Relaxed structures from a DFT study of N on Si's site next to Sn on Si's site in Si (Fd-3m)

They can include metastable forms, forms that only their symmetry keeps from distorting, and reference structures, such as a clean host or a free molecule. Many lattices were held, and may come from another functional. Learned potentials proposed many of the starting structures, and made any amorphous part.

A supercell with the defect (1 N, 214 Si and 1 Sn atoms, charge +1), relaxed in r2SCAN:
216
Lattice="16.3327 0 0 0 0 16.3327 0 -16.3327 0" pbc="T T T"
Si 0.676 -15.65 0.681
Si 6.105 -15.653 0.666
Si 11.566 -15.649 0.684
Si 3.397 -12.933 0.675
Si 8.842 -12.93 0.685
Si 14.288 -12.928 0.684
Si 0.674 -10.222 0.666
Si 6.122 -10.207 0.681
Si 11.568 -10.204 0.685
Si 3.4 -7.487 0.682
Si 8.846 -7.484 0.682
Si 14.291 -7.467 0.667
Si 0.677 -4.76 0.68
Si 6.126 -4.762 0.682
Si 11.571 -4.759 0.676
Si 3.399 -2.038 0.68
Si 8.86 -2.035 0.667
Si 14.289 -2.037 0.681
Si 4.761 -14.29 2.039
Si 10.207 -14.29 2.048
Si 15.65 -14.289 2.042
Si 2.039 -11.564 2.034
Si 7.484 -11.567 2.043
Si 12.93 -11.567 2.048
Si 15.648 -8.852 2.035
Si 4.763 -8.845 2.042
Si 10.206 -8.844 2.044
Si 2.038 -6.124 2.041
Si 7.485 -6.123 2.043
Si 12.93 -6.121 2.04
Si 4.764 -3.398 2.04
Si 10.203 -3.399 2.035
Si 15.649 -3.4 2.041
Si 2.039 -0.676 2.041
Si 7.492 -0.674 2.035
Si 12.928 -0.677 2.043
Si 8.861 -15.653 3.422
Si 14.29 -15.651 3.406
Si 3.398 -15.648 3.403
Si 0.675 -12.915 3.392
Si 6.124 -12.93 3.403
Si 11.572 -12.933 3.413
Si 3.401 -10.206 3.401
Si 8.846 -10.207 3.405
Si 14.291 -10.222 3.422
Si 0.678 -7.488 3.401
Si 6.123 -7.484 3.404
Si 11.569 -7.485 3.404
Si 3.4 -4.762 3.403
Si 8.845 -4.762 3.401
Si 14.287 -4.759 3.404
Si 0.677 -2.038 3.401
Si 6.127 -2.039 3.401
Si 11.554 -2.036 3.393
Si 2.042 -14.259 4.741
Si 12.9 -3.401 4.742
Si 7.488 -14.29 4.766
Si 12.937 -14.297 4.782
Si 4.766 -11.564 4.762
Si 10.209 -11.569 4.767
Si 15.651 -11.599 4.798
Si 2.038 -8.847 4.764
Si 7.485 -8.845 4.764
Si 12.93 -8.848 4.767
Si 4.762 -6.122 4.765
Si 10.204 -6.125 4.763
Si 15.647 -6.123 4.765
Si 2.036 -3.396 4.763
Si 7.487 -3.398 4.764
Si 4.763 -0.673 4.764
Si 10.239 -0.677 4.799
Si 15.653 -0.68 4.765
Si 0.676 -15.609 6.093
Si 6.125 -15.648 6.129
Si 3.404 -12.921 6.124
Si 8.852 -12.933 6.13
Si 0.677 -10.208 6.128
Si 6.127 -10.206 6.127
Si 11.571 -10.213 6.13
Si 3.4 -7.485 6.127
Si 8.845 -7.487 6.127
Si 14.287 -7.485 6.13
Si 0.685 -4.76 6.128
Si 6.124 -4.762 6.127
Si 11.561 -4.764 6.124
Si 3.399 -2.046 6.128
Si 8.848 -2.038 6.128
Si 14.249 -2.038 6.094
Si 11.625 -15.654 6.186
Si 14.293 -12.985 6.186
Si 15.52 -3.464 7.426
Si 2.106 -0.544 7.421
Si 4.786 -14.259 7.485
Si 10.218 -14.295 7.496
Si 2.043 -11.563 7.484
Si 7.494 -11.563 7.489
Si 12.935 -11.577 7.495
Si 10.204 -8.853 7.489
Si 4.764 -8.847 7.489
Si 15.649 -8.847 7.488
Si 2.036 -6.124 7.491
Si 7.487 -6.124 7.489
Si 12.9 -6.145 7.487
Si 4.764 -3.396 7.491
Si 10.204 -3.403 7.485
Si 7.487 -0.676 7.488
Si 15.671 -14.368 7.58
Si 13.009 -0.7 7.582
Si 0.68 -12.922 8.847
Si 6.127 -7.488 8.85
Si 3.399 -4.76 8.843
Si 11.56 -2.041 8.848
Si 8.847 -15.65 8.851
Si 3.434 -15.609 8.851
Si 11.605 -12.966 8.852
Si 6.135 -12.915 8.852
Si 3.399 -10.208 8.85
Si 8.861 -10.222 8.854
Si 14.289 -10.207 8.852
Si 0.677 -7.488 8.85
Si 11.554 -7.496 8.853
Si 8.847 -4.76 8.85
Si 14.25 -4.795 8.853
Si 6.127 -2.038 8.85
Sn 0.573 -1.93 8.954
Si 14.45 -15.811 9.094
Si 1.947 -14.368 10.189
Si 7.485 -14.289 10.21
Si 12.972 -14.333 10.244
Si 4.729 -11.599 10.209
Si 10.232 -11.592 10.213
Si 15.647 -11.569 10.213
Si 7.492 -8.852 10.212
Si 2.039 -8.847 10.211
Si 12.928 -8.845 10.211
Si 4.762 -6.123 10.213
Si 10.239 -6.089 10.21
Si 15.652 -6.123 10.208
Si 7.486 -3.4 10.211
Si 13.009 -3.306 10.189
Si 4.762 -0.68 10.207
Si 10.208 -0.675 10.213
Si 2.102 -3.464 10.34
N 15.515 -0.544 10.345
Si 0.433 -15.811 11.41
Si 14.449 -1.795 11.411
Si 6.121 -15.651 11.57
Si 11.551 -15.637 11.585
Si 3.341 -12.985 11.567
Si 8.843 -12.927 11.572
Si 14.275 -12.912 11.585
Si 0.676 -10.207 11.57
Si 6.105 -10.222 11.569
Si 11.566 -10.205 11.572
Si 3.398 -7.485 11.573
Si 8.86 -7.467 11.569
Si 14.29 -7.483 11.57
Si 0.674 -4.795 11.611
Si 6.124 -4.759 11.573
Si 11.623 -4.704 11.567
Si 3.433 -2.038 11.611
Si 8.846 -2.037 11.571
Si 4.746 -14.297 12.923
Si 10.195 -14.277 12.943
Si 15.616 -14.333 12.888
Si 2.032 -11.577 12.925
Si 7.479 -11.567 12.93
Si 12.917 -11.555 12.943
Si 4.76 -8.848 12.93
Si 10.207 -8.84 12.93
Si 15.649 -8.845 12.932
Si 7.487 -6.121 12.93
Si 12.937 -6.106 12.923
Si 10.217 -3.392 12.926
Si 15.671 -3.306 12.852
Si 1.946 -0.7 12.851
Si 7.485 -0.677 12.932
Si 12.972 -0.645 12.888
Si 2.041 -6.145 12.96
Si 4.785 -3.401 12.96
Si 3.341 -15.654 14.235
Si 14.293 -4.704 14.237
Si 8.843 -15.649 14.294
Si 14.275 -15.638 14.309
Si 0.675 -12.966 14.255
Si 6.114 -12.933 14.288
Si 11.56 -12.921 14.3
Si 3.397 -10.213 14.289
Si 8.842 -10.204 14.292
Si 14.288 -10.205 14.294
Si 0.675 -7.496 14.306
Si 6.124 -7.485 14.291
Si 11.571 -7.476 14.289
Si 3.403 -4.764 14.299
Si 8.851 -4.759 14.289
Si 0.68 -2.041 14.3
Si 6.134 -2.036 14.306
Si 11.604 -2.036 14.256
Si 2.032 -14.295 15.642
Si 15.647 -11.592 15.628
Si 15.65 -6.089 15.621
Si 12.934 -3.392 15.643
Si 4.729 -0.677 15.621
Si 10.231 -0.673 15.629
Si 7.479 -14.29 15.653
Si 12.917 -14.278 15.664
Si 4.761 -11.568 15.651
Si 10.202 -11.562 15.658
Si 2.038 -8.853 15.656
Si 7.484 -8.844 15.654
Si 12.93 -8.84 15.653
Si 4.765 -6.125 15.656
Si 10.208 -6.121 15.652
Si 2.042 -3.403 15.656
Si 7.493 -3.398 15.657
Si 15.647 -0.675 15.652
